Relaxed structures: Fm-3m PtIn2(111) on P63mc MgTe(10-10)

2 cells of PtIn2(111) on 1 of MgTe(10-10), with [10-1] along [1-210]; the film is strained by +0.9% and −4.9% in the plane and +2.9% along its normal. The learned potential PET-MAD placed the film on the substrate, for up to three pairs of terminations. DFT then relaxed up to 6 Å on each side of the interface, with the rest of the substrate held and the rest of the film rigid, and the same atoms of each slab alone.

The interface (16 In, 10 Mg, 8 Pt and 10 Te atoms), relaxed in r2SCAN+rVV10:
44
Lattice="4.5544 0 0 0 7.4361 0 0 0 46.08" pbc="T T F"
Te 4.552 4.424 6.642
Mg 0.001 6.939 7.502
Mg 2.276 3.749 8.065
Te 2.28 0.881 8.2
Te 2.277 4.636 10.769
Mg 2.276 7.42 10.861
Te 0 0.947 12.114
Mg 0 3.738 12.114
Mg 0 0.02 14.744
Te 0 4.665 14.744
Te 2.277 0.947 16.059
Mg 2.277 3.738 16.059
Mg 2.277 0.02 18.688
Te 2.277 4.665 18.688
Te 0 0.978 19.942
Mg 0 3.772 20.053
Mg 0.001 7.435 22.528
Te 0.001 4.656 22.729
Te 2.278 1.04 23.733
Mg 2.278 3.965 24.279
In 2.278 6.951 26.195
In 0.001 3.117 26.303
Pt 2.278 4.389 26.997
Pt 0.001 0.64 27.312
In 0.001 5.54 28.114
In 2.278 1.899 28.174
In 2.278 4.441 29.9
In 0.001 0.699 30.034
Pt 2.278 1.93 30.934
Pt 0 5.614 30.913
In 0.001 3.104 31.899
In 2.278 6.823 31.899
In 2.279 1.953 33.698
In 0.002 5.671 33.698
Pt 0.002 3.149 34.697
Pt 2.279 6.867 34.697
In 0.002 0.622 35.688
In 2.279 4.34 35.688
In 0.002 3.175 37.472
In 2.279 6.893 37.472
Pt 0.001 0.659 38.489
Pt 2.278 4.377 38.489
In 2.279 1.859 39.408
In 0.002 5.577 39.408

The slab of P63mc MgTe(10-10) alone (10 Mg and 10 Te atoms), relaxed in r2SCAN+rVV10:
20
Lattice="4.5544 0 0 0 7.4361 0 0 0 30.72" pbc="T T F"
Te 4.552 4.424 6.596
Mg 0.001 6.939 7.456
Mg 2.276 3.749 8.019
Te 2.28 0.881 8.153
Te 2.277 4.636 10.723
Mg 2.276 7.42 10.815
Te 0 0.947 12.069
Mg 0 3.738 12.069
Mg 0 0.02 14.698
Te 0 4.665 14.698
Te 2.277 0.947 16.013
Mg 2.277 3.738 16.013
Mg 2.277 0.02 18.642
Te 2.277 4.665 18.642
Mg 0 3.694 19.896
Te 0.001 0.908 19.992
Te 4.547 4.6 22.553
Mg 4.549 0.027 22.704
Mg 2.269 3.212 23.236
Te 2.273 0.707 24.124

The strained slab of Fm-3m PtIn2(111) alone (16 In and 8 Pt atoms), relaxed in r2SCAN+rVV10:
24
Lattice="4.5544 0 0 0 7.4361 0 0 0 26.88" pbc="T T F"
In 0.001 3.189 6.815
In 2.278 6.907 6.815
Pt 0.001 0.673 7.819
Pt 2.278 4.391 7.819
In 2.278 1.865 8.774
In 0.001 5.583 8.774
In 0 0.703 10.598
In 2.277 4.421 10.598
Pt 2.277 1.904 11.56
Pt 0 5.622 11.56
In 0 3.09 12.535
In 2.277 6.808 12.535
In 2.278 1.938 14.334
In 0.001 5.656 14.334
Pt 0.002 3.135 15.333
Pt 2.279 6.853 15.333
In 0.002 0.607 16.324
In 2.279 4.325 16.324
In 0.002 3.161 18.108
In 2.279 6.879 18.108
Pt 0.001 0.645 19.125
Pt 2.278 4.363 19.125
In 2.279 1.844 20.045
In 0.002 5.562 20.045
